Relaxed crystal structures

NaBC4N4 (Fd-3m), relaxed in r2SCAN:
{"group": "Fd-3m", "origin": 1, "cell": {"a": 11.789}, "sites": [["B", "8a", 0, 0, 0], ["Na", "8b", 0.5, 0.5, 0.5], ["C", "32e", 0.9224, 0.9224, 0.9224], ["N", "32e", 0.866, 0.866, 0.866]]}

NaBC2O6 (I-42d), relaxed in r2SCAN:
{"group": "I-42d", "cell": {"a": 5.469, "c": 15.368}, "sites": [["B", "4a", 0, 0, 0], ["Na", "4b", 0, 0, 0.5], ["C", "8d", 0.0622, 0.25, 0.125], ["O", "8d", 0.2858, 0.25, 0.125], ["O", "16e", -0.0755, 0.203, 0.0562]]}

NaBC2O6 (C2), relaxed in r2SCAN:
{"group": "C2", "cell": {"a": 6.509, "b": 5.242, "c": 6.89, "beta": 98.02}, "sites": [["B", "2a", 0, 0, 0], ["Na", "2b", 0, 0.2196, 0.5], ["C", "4c", 0.2272, 0.3227, 0.1906], ["O", "4c", 0.2547, 0.4503, 0.3411], ["O", "4c", 0.0736, 0.1543, 0.1722], ["O", "4c", 0.3341, 0.3267, 0.0441]]}

NaCN (Pmmn), relaxed in r2SCAN:
{"group": "Pmmn", "origin": 1, "cell": {"a": 3.603, "b": 5.398, "c": 4.852}, "sites": [["Na", "2b", 0, 0.5, 0.2154], ["C", "2a", 0, 0, 0.3757], ["N", "2a", 0, 0, 0.135]]}

NaBC2O6 (C2221), relaxed in r2SCAN:
{"group": "C222_1", "cell": {"a": 6.482, "b": 5.281, "c": 13.575}, "sites": [["B", "4b", 0, 0.7788, 0.25], ["Na", "4a", 0.0818, 0, 0], ["C", "8c", 0.197, 0.1028, 0.3453], ["O", "8c", 0.1994, 0.2326, 0.4201], ["O", "8c", 0.0479, 0.932, 0.3366], ["O", "8c", 0.327, 0.1064, 0.2721]]}
